Relaxed structures: ScOBr on MoO3

In the stack, the two sheets are strained by up to about 3% to share a cell.

The stack (Br12Mo12O48Sc12), relaxed in r2SCAN+rVV10:
84
Lattice="8.6118 0 0 -4.1109 9.8326 0 0 0 29.1263" pbc="T T F"
O 0.503 0.761 6.987
O 5.56 2.398 6.987
O 2.003 4.038 6.987
O -1.553 5.677 6.987
O 3.505 7.314 6.987
O -0.053 8.954 6.987
Mo 0.649 0.693 8.65
Mo 5.705 2.333 8.651
Mo 2.149 3.971 8.651
Mo -1.406 5.611 8.65
Mo 3.65 7.249 8.65
Mo 0.093 8.887 8.65
O 7.282 1.606 8.88
O 3.726 3.245 8.878
O 0.17 4.883 8.879
O 5.226 6.522 8.88
O 1.671 8.161 8.878
O -1.885 9.799 8.879
O 4.659 0.829 9.225
O 1.105 2.467 9.226
O 6.16 4.107 9.225
O 2.604 5.746 9.226
O -0.951 7.383 9.226
O 4.104 9.023 9.225
O 0.395 0.809 11.059
O 5.452 2.449 11.053
O 1.896 4.087 11.055
O -1.659 5.727 11.06
O 3.397 7.366 11.059
O -0.16 9.002 11.057
O 6.385 0.032 11.403
O 2.826 1.672 11.4
O -0.726 3.311 11.406
O 4.33 4.949 11.402
O 0.773 6.588 11.407
O -2.781 8.226 11.409
Mo 4.405 0.947 11.623
Mo 0.851 2.584 11.633
Mo 5.906 4.222 11.631
Mo 2.351 5.861 11.629
Mo -1.204 7.5 11.638
Mo 3.851 9.14 11.636
O 4.555 0.89 13.286
O 1.003 2.521 13.296
O 6.046 4.146 13.294
O 2.504 5.785 13.291
O -1.058 7.434 13.302
O 3.99 9.075 13.3
Br 4.614 0.161 16.334
Br -0.383 1.806 16.315
Br 3.247 3.446 16.307
Br -1.739 5.092 16.322
Br 1.871 6.732 16.325
Br -3.112 8.362 16.315
Sc 0.31 0.169 18.294
Sc 3.932 1.808 18.297
Sc -1.059 3.449 18.296
Sc 2.561 5.087 18.294
Sc -2.428 6.726 18.297
Sc 1.191 8.365 18.303
O 2.121 0.99 18.936
O 5.742 2.629 18.937
O 0.752 4.266 18.936
O 4.372 5.906 18.936
O -0.619 7.545 18.94
O 3.003 9.183 18.939
O 4.616 0.172 19.507
O -0.374 1.809 19.501
O 3.246 3.448 19.498
O -1.744 5.086 19.503
O 1.877 6.722 19.505
O -3.115 8.365 19.501
Sc 6.428 0.991 20.143
Sc 1.436 2.628 20.142
Sc 5.057 4.267 20.142
Sc 0.066 5.906 20.143
Sc 3.687 7.544 20.143
Sc -1.305 9.183 20.143
Br 2.119 0.988 22.12
Br 5.74 2.629 22.121
Br 0.748 4.267 22.12
Br 4.37 5.904 22.12
Br -0.621 7.545 22.121
Br 2.999 9.183 22.121
